Relaxed structures from a DFT study of these cases:
- bulk wurtzite AlN; stress-free
- bulk NiAs-type WN; stress-free
- a shorted capacitor of wurtzite AlN (0001) between N-ended WN(0001) electrodes; 8 cation planes thick, NiAs-type WN strained to fit the film, abrupt single-domain model

They can include metastable forms, forms that only their symmetry keeps from distorting, and reference structures, such as a clean host or a free molecule. Many lattices were held, and may come from another functional. Learned potentials proposed many of the starting structures, and made any amorphous part.

A periodic stack of film and electrode (56 Al, 92 N and 27 W atoms), relaxed in r2SCAN+rVV10 with its third lattice vector free:
175
Lattice="-1.5503 8.0558 0 -7.7517 2.6853 0 -1.0692 -2.8362 29.8033" pbc="T T T"
N -6.215 3.578 0.028
Al -1.657 2.705 0.064
Al -2.972 5.405 0.084
Al -7.69 7.911 0.07
Al -4.672 8.046 0.164
N -0.152 -0.069 1.732
N -6.185 5.539 1.727
N -4.569 2.67 1.884
N -1.552 2.674 1.887
N -3.102 5.339 1.897
N -7.843 8.011 1.924
Al -6.224 3.597 2.034
N -4.613 8.02 1.99
Al -6.222 8.941 2.399
Al -1.544 0.875 2.51
Al -3.106 3.559 2.522
Al -7.737 6.249 2.494
Al -4.66 6.242 2.51
Al -1.583 6.285 2.497
N -6.234 3.582 4.201
N -6.225 8.934 4.321
N -1.557 0.896 4.375
N -3.1 3.578 4.383
N -7.762 6.245 4.363
N -4.661 6.239 4.375
N -1.57 6.269 4.366
Al -7.735 2.7 4.916
Al -4.703 2.686 4.866
Al -6.215 5.321 4.915
Al -7.76 8.048 4.93
Al -4.675 8.049 4.925
Al -1.559 2.676 4.969
Al -3.109 5.366 4.969
N -7.757 2.681 6.817
N -4.678 2.682 6.79
N -1.566 2.677 6.847
N -6.217 5.351 6.817
N -3.113 5.366 6.847
N -7.767 8.044 6.823
N -4.668 8.049 6.82
Al -4.668 0.895 7.398
Al -1.563 0.88 7.41
Al -6.214 3.57 7.417
Al -3.128 3.568 7.407
Al -7.761 6.256 7.415
Al -4.673 6.258 7.409
Al -9.311 8.947 7.414
N -4.667 0.889 9.297
N -1.565 0.882 9.304
N -6.216 3.571 9.311
N -3.122 3.568 9.304
N -7.764 6.256 9.308
N -4.67 6.258 9.304
N -9.316 8.944 9.308
Al -7.769 2.677 9.898
Al -4.667 2.673 9.898
Al -1.567 2.675 9.887
Al -6.215 5.362 9.898
Al -3.118 5.361 9.888
Al -7.765 8.048 9.891
Al -4.668 8.048 9.891
N -3.118 -0.01 11.788
N -7.772 2.678 11.793
N -4.668 2.67 11.793
N -1.566 2.675 11.784
N -6.214 5.362 11.793
N -3.118 5.36 11.784
N -7.767 8.046 11.787
Al -4.667 0.879 12.385
Al -1.573 0.888 12.382
Al -6.218 3.57 12.374
Al -3.116 3.57 12.373
Al -7.769 6.256 12.374
Al -4.662 6.258 12.382
Al -9.319 8.94 12.373
N -4.669 0.872 14.284
N -1.576 0.891 14.282
N -6.217 3.569 14.266
N -3.118 3.567 14.267
N -7.766 6.254 14.267
N -4.656 6.258 14.282
N -9.319 8.941 14.267
Al -7.774 2.676 14.848
Al -6.212 5.363 14.849
Al -3.117 -0.012 14.889
Al -4.666 2.668 14.85
Al -1.565 2.686 14.869
Al -3.107 5.351 14.868
Al -7.779 8.039 14.869
N -7.772 2.69 16.739
N -4.677 2.659 16.742
N -6.199 5.354 16.741
N -3.116 -0.013 16.816
N -1.552 2.706 16.762
N -3.094 5.329 16.761
N -7.803 8.038 16.762
Al -6.216 3.567 17.28
Al -7.804 0.904 17.402
Al -4.737 0.882 17.387
Al -1.529 0.943 17.384
Al -3.115 3.526 17.409
Al -4.631 6.19 17.387
Al -7.73 6.273 17.406
N -5.627 0.902 19.196
N -8.285 1.711 19.194
N -3.586 2.691 19.197
N -6.218 3.559 19.196
N -8.814 4.374 19.195
N -4.217 5.398 19.195
N -6.787 6.272 19.197
N -9.322 7.137 19.179
N -3.12 -0.022 19.312
W -2.087 -1.216 20.508
W -4.669 -0.318 20.513
W -7.231 0.563 20.469
W -2.598 1.469 20.512
W -5.164 2.383 20.478
W -7.762 3.233 20.475
W -3.121 4.181 20.473
W -5.731 5.062 20.479
W -8.307 5.933 20.474
N -5.691 0.88 21.917
N -8.273 1.752 21.917
N -3.628 2.684 21.913
N -6.217 3.56 21.907
N -8.802 4.445 21.917
N -4.163 5.357 21.916
N -6.758 6.243 21.92
N -9.325 7.139 21.904
N -3.118 -0.018 21.951
W -2.091 -1.212 23.431
W -4.671 -0.321 23.44
W -7.254 0.567 23.412
W -2.609 1.477 23.445
W -5.187 2.365 23.42
W -7.773 3.259 23.403
W -3.13 4.158 23.421
W -5.712 5.055 23.422
W -8.294 5.948 23.421
N -1.585 0.302 24.944
N -6.742 2.06 24.917
N -7.27 4.78 24.922
N -2.613 5.641 24.939
N -4.154 1.152 24.973
N -2.115 2.972 24.976
N -4.708 3.849 24.956
N -5.174 6.537 24.965
N -7.766 7.427 24.957
W -7.26 0.573 26.342
W -7.774 3.287 26.306
W -2.054 -1.211 26.369
W -4.653 -0.343 26.403
W -2.619 1.488 26.422
W -5.225 2.343 26.374
W -3.169 4.159 26.371
W -5.728 5.049 26.388
W -8.301 5.968 26.392
N -1.039 -2.424 27.595
N -6.213 -0.592 27.633
N -6.789 2.08 27.585
N -7.284 4.762 27.581
N -4.165 1.1 27.728
N -2.191 3.039 27.727
N -9.237 3.059 27.707
N -3.472 -1.596 27.753
N -4.876 3.789 27.752
N -2.972 -1.778 29.109
N -4.21 0.866 29.149
N -8.929 3.262 29.111
N -2.446 3.299 29.126
N -5.346 3.601 29.121
Al -1.09 -2.784 29.528
Al -7.151 2.494 29.506
Al -5.802 -0.229 29.656
N -7.282 6.024 29.726
